Relaxed structures: I4/mmm TaNi2(110) on Fm-3m Cu(111)

1 cell of TaNi2(110) on 3 of Cu(111), with [1-11] along [1-21]; the film is strained by −1.4% and −3.0% in the plane and +1.6% along its normal. The learned potential PET-MAD placed the film on the substrate, for up to three pairs of terminations. DFT then relaxed up to 6 Å on each side of the interface, with the rest of the substrate held and the rest of the film rigid, and the same atoms of each slab alone.

The interface (18 Cu, 12 Ni and 6 Ta atoms), relaxed in r2SCAN+rVV10:
36
Lattice="0 4.3716 0 -3.7859 -2.1858 0 0 0 38.4" pbc="T T F"
Cu -3.785 0.724 7.452
Cu -1.261 0.724 7.452
Cu -2.523 2.909 7.452
Cu -2.524 1.452 9.479
Cu 0 1.452 9.479
Cu -1.262 3.638 9.479
Cu -2.519 0.002 11.512
Cu -3.781 2.188 11.512
Cu -1.257 2.188 11.512
Cu -2.519 -1.454 13.543
Cu -3.781 0.734 13.568
Cu -1.259 0.732 13.568
Cu -3.781 -0.724 15.604
Cu -1.271 -0.729 15.606
Cu -2.522 1.477 15.607
Cu -2.536 0.049 17.658
Cu -0.041 -0.001 17.658
Cu -1.244 2.184 17.67
Ta -2.533 -1.443 19.818
Ni -1.285 0.747 19.822
Ni -0.02 2.938 19.822
Ni -1.76 -0.43 22.022
Ni -3.024 1.752 22.023
Ta -0.531 1.773 22.045
Ni -3.724 0.71 24.286
Ni -1.208 0.697 24.285
Ta -2.454 2.882 24.282
Ni -1.802 -0.407 26.532
Ni -3.061 1.773 26.532
Ta -0.539 1.776 26.532
Ni -3.707 0.674 28.793
Ni -1.167 0.702 28.797
Ta -2.435 2.874 28.757
Ni -1.813 -0.422 30.924
Ni -3.058 1.793 30.922
Ta -0.541 1.782 31.002

The strained slab of I4/mmm TaNi2(110) alone (12 Ni and 6 Ta atoms), relaxed in r2SCAN+rVV10:
18
Lattice="0 4.3716 0 -3.7859 -2.1858 0 0 0 25.6" pbc="T T F"
Ta -2.457 2.883 7.159
Ni -3.725 0.689 7.291
Ni -1.191 0.705 7.291
Ni -1.832 -0.415 9.4
Ni -3.074 1.804 9.4
Ta -0.561 1.788 9.435
Ni -3.712 0.702 11.675
Ni -1.197 0.688 11.675
Ta -2.454 2.88 11.672
Ni -1.823 -0.397 13.919
Ni -3.082 1.783 13.919
Ta -0.56 1.786 13.919
Ta -2.456 2.883 16.145
Ni -3.727 0.684 16.18
Ni -1.188 0.712 16.184
Ni -1.833 -0.412 18.311
Ni -3.079 1.803 18.309
Ta -0.562 1.791 18.389
